Relaxed structures from a DFT study of gaseous InMe2(NEt2); name: (diethylamido)dimethylindium

They can include metastable forms and fragments. An ion may have rearranged or come apart. Learned potentials proposed many of the starting structures.

The neutral form of InMe2(NEt2) (6 C, 16 H, 1 In and 1 N atoms, singlet), relaxed in ωB97X-D3(BJ):
24
pbc="F F F"
In -0.827 0.844 1.122
C -2.125 -0.369 2.315
H -2.833 -0.909 1.667
H -2.697 0.224 3.042
H -1.535 -1.12 2.864
C -0.386 2.937 1.11
H -0.908 3.478 1.911
H 0.698 3.093 1.229
H -0.681 3.376 0.144
C 2.619 0.229 -0.715
C 1.166 0.421 -1.158
N 0.196 -0.203 -0.275
C 0.017 -1.634 -0.46
C -0.89 -1.996 -1.64
H 2.779 0.682 0.277
H 2.878 -0.84 -0.639
H 3.322 0.695 -1.426
H 0.955 1.503 -1.215
H 1.051 0.043 -2.193
H -0.414 -2.062 0.461
H 0.997 -2.135 -0.59
H -0.502 -1.585 -2.586
H -0.977 -3.089 -1.758
H -1.9 -1.582 -1.486

The cation of InMe2(NEt2) (6 C, 16 H, 1 In and 1 N atoms, charge +1, doublet), relaxed in ωB97X-D3(BJ):
24
pbc="F F F"
In 0.479 -0.036 -1.309
C 2.551 -0.316 -1.08
H 3.086 0.587 -1.409
H 2.798 -0.515 -0.028
H 2.891 -1.159 -1.698
C -1.249 0.217 -2.484
H -2.101 0.51 -1.855
H -1.49 -0.727 -2.996
H -1.08 0.987 -3.25
C -0.574 -2.392 0.568
C -0.717 -1.183 1.48
N -0.298 0.024 0.814
C -0.385 1.265 1.538
C 0.113 2.429 0.694
H -0.891 -3.313 1.077
H 0.478 -2.539 0.267
H -1.206 -2.288 -0.331
H -0.119 -1.297 2.405
H -1.763 -1.05 1.82
H 0.193 1.165 2.477
H -1.437 1.411 1.854
H 0.044 3.377 1.246
H -0.496 2.546 -0.219
H 1.172 2.295 0.419

The anion of InMe2(NEt2) (6 C, 16 H, 1 In and 1 N atoms, charge -1, doublet), relaxed in ωB97X-D3(BJ):
24
pbc="F F F"
In -0.577 -1.341 -0.273
C -0.009 -2.719 1.372
H -0.031 -2.164 2.328
H -0.728 -3.554 1.437
H 1.001 -3.143 1.242
C -2.757 -0.921 -0.208
H -3.021 -0.443 0.754
H -3.08 -0.252 -1.024
H -3.33 -1.861 -0.291
C 2.542 -0.287 0.658
C 1.711 0.813 0.002
N 0.296 0.584 0.153
C -0.494 1.726 -0.245
C -0.525 2.039 -1.751
H 2.256 -0.406 1.715
H 2.371 -1.255 0.159
H 3.621 -0.06 0.601
H 2.044 0.9 -1.061
H 1.983 1.79 0.47
H -0.135 2.64 0.288
H -1.534 1.567 0.091
H -0.915 1.171 -2.308
H 0.482 2.261 -2.141
H -1.17 2.911 -1.966
